Relaxed surfaces of YNbB4 (P6/mmm)

Miller indices refer to the conventional cell with roughly a = 3.2 Å, c = 14.5 Å. A slab's termination, or an adsorbate's site, needn't be the most stable one. Unless it was free, the lattice is the bulk crystal's, which may come from another functional.

A (0001) slab (16 B, 4 Nb and 4 Y atoms), relaxed in r2SCAN with the first 10 atoms held:
24
Lattice="3.1736 0 0 0 5.4969 0 0 0 29.7188" pbc="T T F"
B 1.587 0.916 13.547
B 0 1.832 13.547
B 0 3.665 13.547
B 1.587 4.581 13.547
Nb 0 0 15.235
Nb 1.587 2.748 15.235
B 1.587 0.916 16.835
B 0 1.832 16.835
B 0 3.665 16.835
B 1.587 4.581 16.835
Y 0 0 7.85
B 1.587 0.998 9.583
B 0 1.844 9.618
B 0 3.653 9.618
B 1.587 4.499 9.583
Y 0 0 11.585
Y 1.587 2.748 11.623
Nb 0 0 18.411
Nb 1.587 2.748 18.454
B 1.587 0.899 20.097
B 1.587 4.598 20.097
B 0 1.779 20.161
B 0 3.717 20.161
Y 1.587 2.748 21.927

A (0001) slab (8 B, 2 Nb and 2 Y atoms), relaxed in r2SCAN with the first 4 atoms held:
12
Lattice="3.1736 0 0 -1.5868 2.7484 0 0 0 27.7735" pbc="T T F"
Nb 0 0 12.538
B 1.587 0.916 14.227
B 0 1.832 14.227
Y 0 0 16.172
B 1.587 0.916 7.698
B 0 1.832 7.698
Nb 0 0 9.325
B 1.587 0.916 10.935
B 0 1.832 10.935
B 1.587 0.916 18.164
B 0 1.832 18.164
Y 0 0 20.056

A (10-14) slab (40 B, 10 Nb and 10 Y atoms), relaxed in r2SCAN:
60
Lattice="3.1736 0 0 0 18.1319 0 0 0 25.1546" pbc="T T F"
B 1.587 7.659 7.876
Y 0 9.936 7.874
B 0 12.645 7.917
Y 1.587 14.818 8.014
B 0 3.538 8.053
B 1.587 17.543 8.182
B 0 7.168 8.325
B 1.587 2.951 8.44
Nb 1.587 5.313 8.369
B 1.587 12.097 8.379
Nb 0 1.167 8.512
B 0 16.913 8.639
B 1.587 10.84 9.877
B 0 6.087 9.985
B 1.587 1.876 10.136
B 0 15.732 10.07
Y 1.587 8.239 10.33
Y 0 13.06 10.366
Nb 0 3.665 10.458
Nb 1.587 17.605 10.522
B 0 10.344 10.609
B 1.587 5.547 10.691
B 0 1.296 10.831
B 1.587 15.164 10.785
B 0 0.182 12.231
B 1.587 4.45 12.177
B 0 9.229 12.206
B 1.587 14.041 12.254
Y 1.587 11.358 12.542
Nb 1.587 2.014 12.563
Y 0 6.575 12.612
Nb 0 15.919 12.592
B 0 3.892 12.901
B 1.587 8.704 12.948
B 1.587 17.75 12.923
B 0 13.482 12.978
B 1.587 16.637 14.323
B 0 2.769 14.369
B 1.587 7.589 14.546
B 0 12.386 14.463
Nb 0 0.328 14.633
Nb 1.587 14.268 14.697
Y 1.587 4.873 14.789
Y 0 9.694 14.824
B 0 16.057 15.018
B 1.587 2.201 15.084
B 1.587 11.846 15.169
B 0 7.093 15.278
B 1.587 1.02 16.515
Nb 1.587 16.766 16.643
B 0 14.982 16.715
B 0 5.836 16.775
B 1.587 10.765 16.829
Nb 0 12.62 16.786
B 0 0.39 16.972
Y 0 3.115 17.141
B 1.587 14.395 17.101
B 1.587 5.288 17.238
Y 1.587 7.997 17.28
B 0 10.274 17.278

A (11-28) slab (72 B, 18 Nb and 18 Y atoms), relaxed in r2SCAN:
108
Lattice="5.4969 0 0 0 19.2107 0 0 0 25.246" pbc="T T F"
Y 0 9.409 7.503
Y 0 14.687 7.768
B 0.813 6.655 7.864
B 4.684 6.655 7.864
B 0.789 11.816 7.905
B 4.708 11.816 7.905
B 0.857 2.277 8.119
B 4.64 2.277 8.119
Nb 0 4.459 8.071
B 0.868 17.1 8.246
B 4.629 17.1 8.246
Nb 0 0.032 8.27
B 1.85 5.646 8.834
B 3.647 5.646 8.834
Y 2.748 8.249 8.791
B 1.861 10.821 8.842
B 3.636 10.821 8.842
Y 2.748 13.418 8.927
B 1.854 1.201 9.035
B 3.643 1.201 9.035
Nb 2.748 3.416 9.14
B 1.824 15.941 9.125
B 3.673 15.941 9.125
Nb 2.748 18.198 9.264
B 0.898 9.761 10.073
B 4.599 9.761 10.073
B 0.905 4.693 10.202
B 4.591 4.693 10.202
Y 0 7.269 10.192
Y 0 12.37 10.234
B 0.924 14.851 10.299
B 4.573 14.851 10.299
B 0.926 0.195 10.372
B 4.571 0.195 10.372
Nb 0 2.412 10.353
Nb 0 17.146 10.438
B 1.851 8.705 11.325
B 3.646 8.705 11.325
B 1.838 3.666 11.387
B 3.659 3.666 11.387
Y 2.748 6.185 11.39
Y 2.748 11.255 11.355
Nb 2.748 1.371 11.458
B 1.834 13.779 11.464
B 3.663 13.779 11.464
Nb 2.748 16.079 11.483
B 1.838 18.338 11.49
B 3.659 18.338 11.49
Nb 0 0.323 12.607
B 0.928 2.627 12.589
B 4.568 2.627 12.589
B 0.913 7.676 12.623
B 4.584 7.676 12.623
Y 0 10.206 12.585
Nb 0 15.03 12.639
B 0.931 17.282 12.623
B 4.566 17.282 12.623
Y 0 5.147 12.661
B 0.928 12.726 12.657
B 4.568 12.726 12.657
B 1.834 1.574 13.782
B 3.663 1.574 13.782
Nb 2.748 13.982 13.788
B 1.838 16.226 13.756
B 3.659 16.226 13.756
Nb 2.748 18.484 13.763
Y 2.748 4.098 13.891
B 1.851 6.648 13.921
B 3.646 6.648 13.921
Y 2.748 9.168 13.856
B 1.838 11.687 13.859
B 3.659 11.687 13.859
Nb 0 17.418 14.808
B 0.924 0.502 14.947
B 4.573 0.502 14.947
Nb 0 12.941 14.893
B 0.926 15.158 14.874
B 4.571 15.158 14.874
Y 0 2.983 15.012
B 0.905 10.66 15.044
B 4.591 10.66 15.044
Y 0 8.084 15.054
B 0.898 5.592 15.173
B 4.599 5.592 15.173
Nb 2.748 16.366 15.982
Nb 2.748 11.937 16.106
B 1.824 18.622 16.121
B 3.673 18.622 16.121
B 1.854 14.152 16.211
B 3.643 14.152 16.211
Y 2.748 1.934 16.319
B 1.861 4.532 16.404
B 3.636 4.532 16.404
B 1.85 9.707 16.412
B 3.647 9.707 16.412
Y 2.748 7.104 16.455
Nb 0 15.32 16.976
B 0.868 17.464 17
B 4.629 17.464 17
B 0.857 13.076 17.127
B 4.64 13.076 17.127
Nb 0 10.893 17.175
B 0.789 3.537 17.341
B 4.708 3.537 17.341
B 0.813 8.698 17.382
B 4.684 8.698 17.382
Y 0 0.666 17.478
Y 0 5.944 17.743

A (10-13) slab (40 B, 10 Nb and 10 Y atoms), relaxed in r2SCAN with the first 22 atoms held:
60
Lattice="3.1736 0 0 1.5868 16.6098 0 0 0 27.2712" pbc="T T F"
B 1.587 16.375 11.585
B 3.174 7.294 11.668
Y 1.587 9.437 11.839
B 3.174 11.607 12.024
B 1.587 3.075 12.422
Nb 3.174 4.919 12.421
B 1.587 6.839 12.464
Nb 1.587 0.776 13.218
B 3.174 2.62 13.217
B 1.587 15.466 13.175
B 3.174 10.698 13.615
Y 1.587 12.868 13.8
B 3.174 15.011 13.971
B 1.587 5.929 14.054
Y 3.174 8.073 14.225
B 1.587 10.243 14.41
B 3.174 1.711 14.808
Nb 1.587 3.554 14.807
B 3.174 5.475 14.849
B 1.587 1.256 15.603
B 3.174 14.101 15.561
Nb 1.587 16.022 15.604
B 1.587 5.551 7.919
B 3.174 5.293 8.352
B 3.174 1.67 8.599
Nb 1.587 3.427 8.609
Y 1.587 15.614 8.816
B 3.174 13.532 9.042
B 1.587 1.142 9.168
Y 3.174 10.883 9.282
B 1.587 8.638 9.447
B 1.587 13.051 9.589
Nb 1.587 6.318 10.048
B 3.174 8.21 9.996
B 3.174 4.434 10.062
B 1.587 0.195 10.765
B 1.587 3.974 10.836
Nb 3.174 2.097 10.907
B 1.587 12.008 11.21
Y 3.174 14.243 11.429
B 1.587 9.334 16.085
Y 3.174 11.454 16.172
B 1.587 13.678 16.323
B 3.174 4.556 16.487
Y 1.587 6.675 16.616
B 3.174 8.924 16.867
Nb 3.174 2.192 17.144
B 1.587 0.328 17.189
B 1.587 4.108 17.279
Nb 3.174 14.598 17.864
B 1.587 12.772 18.049
B 1.587 16.456 17.991
B 3.174 7.879 18.489
B 3.174 12.314 18.554
Y 1.587 10.064 18.771
B 1.587 3.131 18.852
B 1.587 7.383 19.014
Y 3.174 5.276 19.205
Nb 1.587 0.928 19.398
B 3.174 2.584 19.449
